Relaxed structures: C2/m CuNbO3(110) on P42/mnm SnO2(110)

1 cell of CuNbO3(110) on 2 of SnO2(110), with [1-10] along [001]; the film is strained by +2.2% and −0.5% in the plane and −1.1% along its normal. The learned potential PET-MAD placed the film on the substrate, for up to three pairs of terminations. DFT then relaxed up to 6 Å on each side of the interface, with the rest of the substrate held and the rest of the film rigid, and the same atoms of each slab alone.

The strained slab of C2/m CuNbO3(110) alone (16 Cu, 16 Nb and 48 O atoms), relaxed in r2SCAN+rVV10:
80
Lattice="6.4097 0 0 0 6.7203 0 0 0 38.4" pbc="T T F"
O 0.071 6.576 6.972
Cu 5.855 1.504 7.36
O 4.141 5.273 7.426
O 1.491 4.22 7.575
Cu 3.508 0.221 7.665
O 5.21 3.187 7.658
Nb 6.155 5.016 7.82
O 2.893 1.853 7.964
Nb 3.227 3.615 8.126
O 6.114 5.385 9.652
O 3.298 3.937 10.002
O 0.225 1.242 10.906
O 4.084 6.474 11.295
Nb 6.125 6.302 11.357
Cu 5.909 2.736 11.576
Nb 3.177 4.743 11.716
O 1.482 5.466 11.681
Cu 3.467 1.361 11.996
O 5.249 4.332 12.153
O 2.707 2.96 12.552
O 5.972 6.491 13.378
O 3.421 5.107 13.762
Cu 5.228 1.377 13.941
Nb 5.485 4.705 14.222
O 0.791 3.99 14.281
Cu 2.76 6.692 14.367
O 4.583 2.974 14.64
Nb 2.535 3.132 14.559
O 2.041 1.471 15.042
O 5.318 5.525 15.889
O 2.639 4.069 16.275
O 5.918 1.407 17.113
O 3.372 6.625 17.519
Nb 5.413 6.471 17.605
Cu 5.2 2.913 17.78
Nb 2.465 4.894 17.94
O 0.75 5.605 17.876
Cu 2.728 1.507 18.209
O 4.534 4.492 18.398
O 1.988 3.11 18.782
O 5.253 6.642 19.609
O 2.702 5.258 19.993
Cu 4.509 1.528 20.172
O 0.072 4.141 20.512
Nb 4.766 4.856 20.453
Cu 2.041 0.122 20.597
Nb 1.816 3.283 20.79
O 3.864 3.124 20.871
O 1.321 1.622 21.273
O 4.599 5.676 22.119
O 1.919 4.22 22.506
O 5.199 1.558 23.344
O 2.653 0.056 23.75
Nb 4.694 6.622 23.836
Cu 4.481 3.064 24.011
O 0.031 5.755 24.107
Nb 1.746 5.044 24.171
Cu 2.009 1.657 24.44
O 3.815 4.642 24.629
O 1.268 3.261 25.013
O 4.534 0.072 25.84
O 1.991 5.404 26.236
Cu 3.782 1.679 26.398
O 5.758 4.294 26.746
Nb 4.062 5.007 26.666
Cu 1.314 0.277 26.805
Nb 1.112 3.413 27.013
O 3.151 3.282 27.111
O 0.569 1.764 27.477
O 3.937 5.868 28.379
O 1.139 4.309 28.746
Nb 3.981 6.112 30.251
Nb 1.069 4.697 30.547
O 4.359 1.112 30.649
O 1.972 6.536 30.641
O 5.718 5.453 30.742
Cu 3.731 2.769 30.88
Cu 1.383 1.51 31.032
O 3.104 4.467 30.972
O 0.755 3.156 31.452

The interface (16 Cu, 16 Nb, 96 O and 24 Sn atoms), relaxed in r2SCAN+rVV10:
152
Lattice="6.4097 0 0 0 6.7203 0 0 0 57.6" pbc="T T F"
O 3.204 0 6.544
O 6.409 0 6.544
O 1.602 2.111 7.717
O 4.807 2.111 7.717
O 1.602 4.6 7.714
O 4.806 4.6 7.714
Sn 1.602 6.716 7.709
Sn 4.807 6.716 7.709
Sn 3.204 3.356 7.98
Sn 6.409 3.356 7.98
O 0.001 6.716 9.157
O 3.206 6.716 9.157
O -0.001 3.359 9.973
O 3.204 3.359 9.973
O 1.603 1.313 11.25
O 4.807 1.313 11.25
Sn 0 6.718 11.203
Sn 3.205 6.718 11.203
Sn 1.602 3.358 11.292
Sn 4.807 3.358 11.292
O 1.602 5.403 11.251
O 4.807 5.403 11.251
O 0 3.36 12.549
O 3.205 3.36 12.549
O 0 0 13.297
O 3.205 0 13.297
Sn 1.602 0 14.603
Sn 4.807 0 14.603
O 1.602 2.054 14.603
O 4.807 2.054 14.603
Sn 0 3.36 14.603
Sn 3.205 3.36 14.603
O 1.602 4.666 14.603
O 4.807 4.666 14.603
O 0 0 15.909
O 3.205 0 15.909
O 0 3.36 16.657
O 3.205 3.36 16.657
Sn 0 0 17.963
Sn 3.205 0 17.963
O 1.602 1.306 17.963
O 4.807 1.306 17.963
Sn 1.602 3.36 17.963
Sn 4.807 3.36 17.963
O 1.602 5.414 17.963
O 4.807 5.414 17.963
O 0 3.36 19.269
O 3.205 3.36 19.269
O 0 0 20.017
O 3.205 0 20.017
Sn 3.2 3.348 21.314
Sn 6.409 3.37 21.314
O 1.611 4.656 21.289
O 4.794 4.658 21.307
Sn 1.614 6.707 21.314
Sn 4.797 6.712 21.322
O 1.59 2.043 21.354
O 4.814 2.047 21.354
O 0.008 6.609 22.594
O 3.201 6.698 22.67
O 3.177 3.399 23.365
O 6.407 3.481 23.371
O 4.909 1.294 24.517
O 1.512 1.282 24.649
Sn 0.009 6.647 24.596
Sn 1.574 3.349 24.698
Sn 4.783 3.351 24.651
Sn 3.221 0.104 24.768
O 1.644 5.424 24.821
O 4.792 5.431 24.86
O 3.184 3.092 25.913
O 6.347 3.292 25.975
O 3.412 0.63 26.71
O 0.518 5.603 27.441
O 4.346 4.099 27.811
Nb 3.314 2.221 27.863
Nb 6.294 3.964 27.936
Cu 6.133 0.375 28.007
O 1.585 2.923 28.042
Cu 3.604 5.732 28.333
O 5.338 1.938 28.48
O 2.771 0.58 28.997
O 6.14 4.093 29.888
O 3.485 2.719 30.036
Cu 5.29 5.678 30.414
O 0.748 1.544 30.65
Nb 5.434 2.297 30.638
Cu 2.843 4.323 30.635
Nb 2.511 0.78 30.923
O 4.607 0.57 31.05
O 2.117 5.804 31.367
O 5.323 3.142 32.284
O 2.644 1.686 32.67
O 5.923 5.745 33.509
O 3.377 4.243 33.915
Nb 5.418 4.088 34.001
Cu 5.205 0.531 34.175
Nb 2.47 2.511 34.336
O 0.755 3.222 34.271
Cu 2.733 5.844 34.605
O 4.539 2.109 34.794
O 1.993 0.728 35.178
O 5.258 4.26 36.005
O 2.707 2.875 36.389
Cu 4.514 5.865 36.568
Nb 4.771 2.474 36.849
O 0.077 1.759 36.907
Cu 2.046 4.46 36.993
Nb 1.821 0.901 37.186
O 3.869 0.742 37.267
O 1.327 5.959 37.669
O 4.604 3.293 38.515
O 1.924 1.837 38.901
O 5.204 5.896 39.74
O 2.658 4.394 40.145
Nb 4.699 4.239 40.232
Cu 4.486 0.681 40.406
O 0.036 3.373 40.502
Nb 1.751 2.662 40.567
Cu 2.014 5.995 40.836
O 3.82 2.26 41.025
O 1.274 0.879 41.409
O 4.539 4.41 42.236
O 1.988 3.026 42.62
Cu 3.795 6.016 42.799
O 5.768 1.91 43.138
Nb 4.052 2.624 43.08
Cu 1.327 4.611 43.224
Nb 1.102 1.052 43.417
O 3.15 0.893 43.497
O 0.607 6.11 43.899
O 3.885 3.444 44.746
O 1.205 1.988 45.132
O 4.443 5.978 46.091
O 1.925 4.562 46.286
Nb 4.02 4.287 46.53
Cu 3.701 0.784 46.67
Nb 1.125 2.889 46.754
O 5.748 3.522 46.784
Cu 1.215 6.15 46.901
O 3.047 2.381 47.242
O 0.353 0.971 47.466
O 3.669 4.529 48.509
O 1.169 3.117 48.829
Cu 2.897 6.146 49.074
Nb 0.237 1.104 49.337
Cu 0.447 4.716 49.373
Nb 3.216 2.815 49.541
O 5.063 2.119 49.687
O 2.192 1.022 49.796
O 6.102 6.231 49.985
O 2.902 3.555 51.046

The strained slab of C2/m CuNbO3(110) alone (16 Cu, 16 Nb and 48 O atoms), relaxed in r2SCAN+rVV10:
80
Lattice="6.4097 0 0 0 6.7203 0 0 0 38.4" pbc="T T F"
O 3.582 1.564 6.851
O 0.391 5.592 7.943
O 4.282 4.096 8.119
O 1.42 2.987 8.233
Nb 3.26 2.301 8.354
Cu 6.001 0.361 8.555
Nb 6.237 3.997 8.559
Cu 3.62 5.696 8.845
O 5.325 1.994 9.065
O 2.836 0.589 9.391
O 6.133 4.141 10.437
O 3.443 2.736 10.668
Cu 5.272 5.698 10.96
O 0.75 1.595 11.111
Nb 5.376 2.244 11.152
Cu 2.8 4.336 11.223
Nb 2.481 0.849 11.377
O 4.581 0.559 11.608
O 2.073 5.868 11.79
O 5.296 3.121 12.787
O 2.617 1.665 13.173
O 5.896 5.724 14.011
O 3.35 4.222 14.417
Nb 5.391 4.067 14.503
Cu 5.179 0.509 14.678
Nb 2.443 2.49 14.838
O 0.728 3.201 14.774
Cu 2.707 5.823 15.107
O 4.513 2.088 15.296
O 1.966 0.707 15.68
O 5.231 4.238 16.507
O 2.68 2.854 16.891
Cu 4.487 5.844 17.07
O 0.05 1.738 17.41
Nb 4.744 2.453 17.351
Cu 2.02 4.439 17.495
Nb 1.794 0.88 17.688
O 3.842 0.721 17.769
O 1.3 5.938 18.171
O 4.577 3.272 19.017
O 1.898 1.816 19.404
O 5.177 5.875 20.242
O 2.631 4.372 20.648
Nb 4.672 4.218 20.734
Cu 4.46 0.66 20.909
O 0.009 3.352 21.005
Nb 1.724 2.641 21.069
Cu 1.987 5.974 21.338
O 3.794 2.239 21.527
O 1.247 0.858 21.911
O 4.512 4.389 22.738
O 1.961 3.005 23.122
Cu 3.768 5.995 23.301
O 5.741 1.888 23.64
Nb 4.025 2.603 23.582
Cu 1.3 4.59 23.726
Nb 1.075 1.03 23.919
O 3.123 0.871 24
O 0.581 6.089 24.402
O 3.858 3.423 25.248
O 1.179 1.967 25.635
O 4.417 5.957 26.593
O 1.899 4.541 26.788
Nb 3.993 4.266 27.032
Cu 3.674 0.763 27.173
Nb 1.098 2.868 27.257
O 5.721 3.501 27.287
Cu 1.188 6.129 27.403
O 3.02 2.36 27.744
O 0.327 0.95 27.968
O 3.642 4.508 29.012
O 1.142 3.095 29.332
Cu 2.87 6.125 29.576
Nb 0.211 1.083 29.84
Cu 0.42 4.695 29.876
Nb 3.19 2.794 30.044
O 5.036 2.098 30.189
O 2.165 1.001 30.299
O 6.075 6.21 30.488
O 2.875 3.534 31.548
